Relaxed surfaces of Zn2MgCdTe4 (I-4)

Miller indices refer to the conventional cell with roughly a = 6.3 Å, c = 12.5 Å. A slab's termination, or an adsorbate's site, needn't be the most stable one. Unless it was free, the lattice is the bulk crystal's, which may come from another functional.

A (110) slab (3 Cd, 3 Mg, 12 Te and 6 Zn atoms), relaxed in r2SCAN+rVV10 with the first 8 atoms held:
24
Lattice="7.652 0 0 -2.4522 7.2485 0 0 0 25.724" pbc="T T F"
Cd 3.826 0 11.734
Zn -1.226 3.624 11.734
Te -1.267 6.263 11.65
Te 3.913 2.817 11.818
Te 0.1 2.776 13.855
Mg 0 0 13.964
Zn 2.6 3.624 13.964
Te 2.602 6.264 14.074
Te 3.707 2.704 7.014
Te -1.244 6.545 7.168
Cd 6.066 3.881 7.825
Zn 3.492 0.287 7.85
Mg 2.647 3.581 9.42
Te 2.729 6.371 9.415
Zn -2.395 7.216 9.424
Te 0.05 2.613 9.662
Te 3.833 2.617 16.069
Cd -1.162 3.571 16.284
Te -1.117 6.412 16.255
Zn 1.426 7.215 16.279
Zn 7.314 0.297 17.875
Mg 2.257 3.874 17.915
Te 2.582 6.525 18.527
Te -0.076 2.709 18.727

A (110) slab (6 Cd, 6 Mg, 24 Te and 12 Zn atoms), relaxed in r2SCAN+rVV10:
48
Lattice="8.9207 0 0 0 12.4352 0 0 0 27.761" pbc="T T F"
Te 6.574 8.187 6.822
Te 2.135 1.896 6.886
Zn 1.036 0.11 8.078
Mg 6.773 6.012 8.226
Zn 6.308 9.174 9.105
Zn 2.35 2.931 9.191
Te 4.576 11.137 9.228
Te 4.487 4.65 9.291
Te 0.071 4.675 9.368
Te 8.818 10.781 9.418
Cd 2.405 9.657 9.904
Cd 6.731 3.264 10.145
Te 2.356 1.601 11.507
Zn 8.795 6.152 11.533
Te 6.734 7.825 11.45
Zn 4.38 12.292 11.539
Mg 4.529 6.123 11.658
Te 2.139 7.579 11.704
Mg 0.144 12.363 11.698
Te 6.63 1.251 11.945
Te 8.76 4.622 13.735
Zn 2.214 9.175 13.807
Te 4.282 10.823 13.756
Cd 2.238 3.125 13.901
Cd 6.683 9.343 13.86
Zn 6.707 2.958 13.954
Te 4.638 4.606 14.005
Te 0.161 10.84 14.026
Te 2.29 7.468 15.816
Te 6.782 1.362 16.057
Mg 8.777 6.146 16.063
Mg 4.392 12.341 16.103
Zn 4.541 6.074 16.222
Zn 0.126 12.369 16.228
Te 2.186 1.607 16.311
Te 6.565 7.819 16.254
Cd 2.19 9.482 17.616
Cd 6.515 3.439 17.857
Te 0.102 4.564 18.343
Te 8.85 10.892 18.393
Te 4.345 4.919 18.533
Te 4.434 10.868 18.47
Zn 6.57 9.148 18.57
Zn 2.613 2.957 18.656
Mg 2.147 12.23 19.535
Zn 7.884 6.327 19.683
Te 2.346 1.97 20.939
Te 6.786 8.114 20.875

A (102) slab (5 Cd, 5 Mg, 20 Te and 10 Zn atoms), relaxed in r2SCAN+rVV10 with the first 8 atoms held:
40
Lattice="6.3079 0 0 0 17.7142 0 0 0 23.428" pbc="T T F"
Te 4.749 2.172 11.618
Zn 0 4.301 11.726
Zn 0 8.729 11.726
Cd 0 13.158 11.726
Te 4.594 15.397 11.726
Mg 0 17.587 11.726
Te 4.868 6.514 11.751
Te 4.713 10.834 11.81
Te 4.66 6.693 6.996
Te 4.439 2.148 7.112
Te 4.728 10.992 7.117
Te 4.554 15.268 7.193
Mg 5.859 4.375 7.793
Zn 5.857 8.801 7.846
Cd 5.863 17.612 7.846
Zn 5.866 13.166 7.894
Zn 3.212 2.119 9.424
Cd 3.231 6.545 9.411
Mg 3.201 10.972 9.429
Te 1.622 13.266 9.436
Zn 3.203 15.405 9.434
Te 1.486 8.779 9.548
Te 1.6 4.231 9.603
Te 1.74 17.615 9.551
Te 1.649 8.782 13.813
Te 1.49 4.277 13.9
Cd 3.232 2.045 14.04
Mg 3.205 6.474 14.032
Zn 3.221 10.921 14.032
Te 1.731 13.128 13.965
Zn 3.197 15.342 14.014
Te 1.583 17.461 13.99
Zn 5.857 4.217 15.597
Cd 5.859 8.646 15.613
Mg 5.86 13.143 15.626
Zn 5.873 17.576 15.592
Te 4.56 15.462 16.246
Te 4.458 10.912 16.338
Te 4.759 2.035 16.4
Te 4.616 6.315 16.413

A (001) slab (3 Cd, 3 Mg, 12 Te and 6 Zn atoms), relaxed in r2SCAN+rVV10 with the first 14 atoms held:
24
Lattice="6.3079 0 0 0 6.3079 0 0 0 33.0329" pbc="T T F"
Te 1.714 1.559 11.836
Te 4.594 4.749 11.836
Zn 3.154 0 13.408
Cd 0 3.154 13.408
Te 4.713 1.44 14.979
Te 1.595 4.868 14.979
Zn 0 0 16.516
Mg 3.154 3.154 16.516
Te 1.44 1.595 18.054
Te 4.868 4.713 18.054
Cd 3.154 0 19.625
Zn 0 3.154 19.625
Te 4.749 1.714 21.197
Te 1.559 4.594 21.197
Zn 0 3.154 8.611
Te 4.52 1.495 8.665
Te 1.788 4.813 8.665
Mg 0 0 10.272
Zn 3.154 3.154 10.28
Mg 0 0 22.762
Zn 3.154 3.154 22.764
Te 1.916 1.366 24.344
Te 4.392 4.942 24.344
Cd 0 3.154 24.455

A (103) slab (6 Cd, 6 Mg, 24 Te and 12 Zn atoms), relaxed in r2SCAN+rVV10 with the first 18 atoms held:
48
Lattice="11.7529 0 0 3.3855 12.153 0 0 0 24.7723" pbc="T T F"
Cd 12.455 3.078 10.654
Cd 14.148 9.155 10.654
Te 3.278 4.14 11.091
Te 4.97 10.216 11.091
Mg 4.886 1.913 11.52
Mg 6.579 7.989 11.52
Te 7.497 2.804 11.864
Te 9.19 8.88 11.864
Zn 9.07 0.747 12.386
Zn 10.762 6.824 12.386
Te 11.542 1.554 12.844
Te 13.235 7.63 12.844
Zn 3.193 5.659 13.252
Zn 4.886 11.735 13.252
Te 3.901 0.569 13.746
Te 5.594 6.646 13.746
Cd 7.377 4.493 14.118
Cd 9.07 10.57 14.118
Te 10.064 8.977 7.343
Te 8.48 3.02 7.454
Cd 6.48 1.473 8.171
Te 0.903 1.671 8.163
Te 2.606 7.645 8.285
Mg 11.661 7.187 8.485
Mg 10.043 1.043 8.576
Te 6.635 6.44 9.218
Zn 5.533 12.019 9.36
Zn 4.14 5.981 9.454
Te 8.15 12.111 9.512
Zn 9.991 10 9.613
Zn 8.166 4.413 9.793
Te 10.673 5.246 10.257
Te 12.325 11.34 10.263
Te 9.939 5.594 14.561
Te 11.717 11.588 14.553
Mg 11.714 3.466 14.985
Mg 13.143 9.143 15.176
Te 4.113 10.086 15.207
Zn 4.222 2.644 15.283
Zn 6.244 8.479 15.408
Te 2.478 4.475 15.502
Zn 8.327 1.516 16.09
Zn 10.25 7.591 16.274
Cd 11.614 0.064 16.539
Te 6.443 3.184 16.455
Te 8.299 9.301 16.55
Te 10.498 2.313 17.316
Te 12.375 8.07 17.472
